Relaxed structures: Im-3m Fe(110) on P-1 Fe3Al2Si3(001)

5 cells of Fe(110) on 1 of Fe3Al2Si3(001), with [1-13] along [100]; the film is strained by +1.1% and −3.9% in the plane and +1.5% along its normal. The learned potential PET-MAD placed the film on the substrate, for up to three pairs of terminations. DFT then relaxed up to 6 Å on each side of the interface, with the rest of the substrate held and the rest of the film rigid, and the same atoms of each slab alone.

The interface (16 Al, 54 Fe and 24 Si atoms), relaxed in r2SCAN+rVV10:
94
Lattice="4.5557 0 0 -1.1557 6.1499 0 0 0 51.84" pbc="T T F"
Al 0.603 2.809 6.655
Fe 2.875 2.778 7.142
Si -0.65 4.795 7.474
Fe 1.711 4.819 8.215
Al 3.791 1.001 8.345
Si 1.626 2.632 9.011
Fe 3.885 3.541 9.495
Si 0.477 5.757 9.752
Si 2.755 5.315 10.254
Fe 0.541 1.337 10.612
Si 2.855 2.232 11.093
Al 0.503 3.814 11.564
Fe 2.708 0.074 11.841
Si 0.494 0.279 12.653
Fe 1.703 2.206 13.034
Al 2.573 4.413 13.085
Al 3.984 2.453 13.757
Fe 0.299 4.66 13.808
Si 2.664 0.438 14.189
Fe 0.444 0.635 15.001
Al 1.511 3.068 15.271
Si -0.83 4.636 15.785
Fe 1.463 5.513 16.236
Si 3.779 1.515 16.601
Si 1.504 1.132 17.039
Fe 2.665 3.284 17.403
Si 0.402 4.161 17.854
Al 2.616 5.729 18.368
Fe 0.283 2.012 18.638
Si 2.62 2.209 19.45
Fe -0.727 4.137 19.831
Al 1.299 0.194 19.883
Fe 3.581 0.441 20.605
Al 1.554 4.384 20.554
Si 0.234 2.368 20.986
Fe 2.57 2.566 21.798
Al -0.919 4.999 22.069
Si 2.452 0.416 22.582
Fe 0.188 1.294 23.034
Si 1.349 3.446 23.398
Si 3.63 3.062 23.836
Fe 0.235 5.214 24.2
Si 2.527 6.092 24.652
Al 1.342 1.509 25.165
Fe 2.409 3.942 25.436
Si 0.19 4.14 26.247
Fe 1.398 6.067 26.629
Al 3.425 2.124 26.68
Al 0.28 0.165 27.351
Fe 1.151 2.371 27.403
Si 2.359 4.299 27.784
Fe 0.156 4.5 28.636
Al 2.37 0.736 28.863
Si -0.028 2.354 29.33
Fe 2.299 3.201 29.79
Si 3.414 5.249 30.219
Si 1.18 5.007 30.777
Fe 3.553 0.96 30.988
Si 1.265 1.673 31.181
Al 2.8 2.932 32.713
Fe 2.201 0.46 33.052
Al 0.563 4.186 33.091
Si 3.12 5.677 33.138
Fe 0.261 1.788 33.187
Fe 3.513 1.097 35.085
Fe 1.503 2.383 35.08
Fe -0.622 3.531 35.14
Fe 1.928 4.812 35.089
Fe -0.12 6.008 35.104
Fe 2.285 0.495 37.126
Fe 0.235 1.718 37.131
Fe 2.738 2.944 37.146
Fe 0.688 4.181 37.132
Fe 3.184 5.407 37.127
Fe 3.543 1.103 39.174
Fe 1.489 2.333 39.177
Fe -0.561 3.563 39.177
Fe 1.938 4.794 39.174
Fe -0.117 6.024 39.169
Fe 2.292 0.487 41.22
Fe 0.238 1.716 41.22
Fe 2.74 2.946 41.22
Fe 0.687 4.176 41.22
Fe 3.189 5.406 41.22
Fe 3.543 1.101 43.269
Fe 1.489 2.332 43.269
Fe -0.564 3.562 43.269
Fe 1.938 4.792 43.269
Fe -0.115 6.021 43.269
Fe 2.292 0.487 45.318
Fe 0.238 1.716 45.318
Fe 2.74 2.946 45.318
Fe 0.687 4.176 45.318
Fe 3.189 5.406 45.318

The slab of P-1 Fe3Al2Si3(001) alone (16 Al, 24 Fe and 24 Si atoms), relaxed in r2SCAN+rVV10:
64
Lattice="4.5557 0 0 -1.1557 6.1499 0 0 0 40.32" pbc="T T F"
Al 0.603 2.809 6.599
Fe 2.875 2.778 7.086
Si -0.65 4.795 7.418
Fe 1.711 4.819 8.159
Al 3.791 1.001 8.289
Si 1.626 2.632 8.954
Fe 3.885 3.541 9.439
Si 0.477 5.757 9.695
Si 2.755 5.315 10.197
Fe 0.541 1.337 10.555
Si 2.855 2.232 11.037
Al 0.503 3.814 11.508
Fe 2.708 0.074 11.784
Si 0.494 0.279 12.596
Fe 1.703 2.206 12.978
Al 2.573 4.413 13.029
Al 3.984 2.453 13.7
Fe 0.299 4.66 13.751
Si 2.664 0.438 14.133
Fe 0.444 0.635 14.944
Al 1.511 3.068 15.215
Si -0.83 4.636 15.729
Fe 1.463 5.513 16.18
Si 3.779 1.515 16.544
Si 1.504 1.132 16.982
Fe 2.665 3.284 17.347
Si 0.402 4.161 17.798
Al 2.616 5.729 18.311
Fe 0.283 2.012 18.582
Si 2.62 2.209 19.394
Al 1.299 0.194 19.826
Fe -0.727 4.137 19.775
Fe 3.581 0.441 20.549
Al 1.554 4.384 20.498
Si 0.234 2.368 20.93
Fe 2.57 2.566 21.742
Al -0.919 4.999 22.012
Si 2.452 0.416 22.526
Fe 0.188 1.294 22.977
Si 1.349 3.446 23.341
Si 3.63 3.062 23.78
Fe 0.235 5.214 24.144
Si 2.527 6.092 24.595
Al 1.342 1.509 25.109
Fe 2.409 3.942 25.379
Si 0.19 4.14 26.191
Al 3.425 2.124 26.623
Fe 1.398 6.067 26.572
Al 0.28 0.165 27.295
Fe 1.151 2.371 27.346
Si 2.359 4.299 27.727
Fe 0.144 4.504 28.541
Al 2.354 0.765 28.818
Si 0.009 2.352 29.307
Fe 2.315 3.228 29.77
Si 3.486 5.387 30.144
Si 1.214 4.969 30.62
Fe 3.527 1.011 30.902
Si 1.213 1.909 31.381
Al 3.506 3.527 32.01
Fe -0.009 5.892 32.187
Si 2.352 5.923 32.897
Fe -0.051 1.825 33.273
Al 2.208 1.658 33.772

The strained slab of Im-3m Fe(110) alone (30 Fe atoms), relaxed in r2SCAN+rVV10:
30
Lattice="4.5557 0 0 -1.1557 6.1499 0 0 0 24" pbc="T T F"
Fe 3.448 1.099 6.903
Fe 1.394 2.329 6.903
Fe -0.659 3.559 6.903
Fe 1.843 4.789 6.903
Fe -0.21 6.019 6.903
Fe 2.197 0.484 8.927
Fe 0.143 1.714 8.927
Fe 2.646 2.944 8.927
Fe 0.592 4.174 8.927
Fe 3.095 5.404 8.927
Fe 3.448 1.099 10.972
Fe 1.394 2.329 10.972
Fe -0.659 3.559 10.972
Fe 1.843 4.789 10.972
Fe -0.21 6.019 10.972
Fe 2.197 0.484 13.025
Fe 0.143 1.714 13.025
Fe 2.646 2.944 13.025
Fe 0.592 4.174 13.025
Fe 3.094 5.404 13.025
Fe 3.448 1.099 15.074
Fe 1.395 2.329 15.074
Fe -0.659 3.559 15.074
Fe 1.843 4.789 15.074
Fe -0.21 6.019 15.074
Fe 2.197 0.484 17.123
Fe 0.143 1.714 17.123
Fe 2.646 2.944 17.123
Fe 0.592 4.174 17.123
Fe 3.094 5.404 17.123
